Relaxed crystal structures

Zr3Co3Zn3H2 (P-62m), relaxed in r2SCAN:
{"group": "P-62m", "cell": {"a": 6.961, "c": 3.446}, "sites": [["Zr", "3f", 0.3983, 0, 0], ["Co", "1a", 0, 0, 0], ["Co", "2d", "1/3", "2/3", 0.5], ["Zn", "3g", 0.7415, 0, 0.5], ["H", "2c", "1/3", "2/3", 0]]}

ZrCo2 (Fd-3m), relaxed in r2SCAN:
{"group": "Fd-3m", "origin": 2, "cell": {"a": 6.946}, "sites": [["Zr", "8b", 0.375, 0.375, 0.375], ["Co", "16c", 0, 0, 0]]}

ZrCo2 (Fd-3m), relaxed in PBE:
{"group": "Fd-3m", "origin": 2, "cell": {"a": 6.898}, "sites": [["Zr", "8b", 0.375, 0.375, 0.375], ["Co", "16c", 0, 0, 0]]}

Co4H (Pm-3m), relaxed in r2SCAN:
{"group": "Pm-3m", "cell": {"a": 3.555}, "sites": [["Co", "1a", 0, 0, 0], ["Co", "3c", 0, 0.5, 0.5], ["H", "1b", 0.5, 0.5, 0.5]]}

Co8H (Fm-3m), relaxed in r2SCAN:
{"group": "Fm-3m", "cell": {"a": 7.084}, "sites": [["Co", "8c", 0.25, 0.25, 0.25], ["Co", "24e", 0.2544, 0, 0], ["H", "4a", 0, 0, 0]]}

Co3H (P6322), relaxed in r2SCAN:
{"group": "P6_322", "cell": {"a": 4.398, "c": 4.035}, "sites": [["Co", "6g", 0.3272, 0, 0], ["H", "2c", "1/3", "2/3", 0.25]]}

Co6H (P-31m), relaxed in r2SCAN:
{"group": "P-31m", "cell": {"a": 4.341, "c": 4.035}, "sites": [["Co", "6k", 0.3389, 0, 0.2578], ["H", "1a", 0, 0, 0]]}

Co2H (Pnnm), relaxed in r2SCAN:
{"group": "Pnnm", "cell": {"a": 4.074, "b": 4.448, "c": 2.565}, "sites": [["Co", "4g", 0.248, 0.3342, 0], ["H", "2a", 0, 0, 0]]}
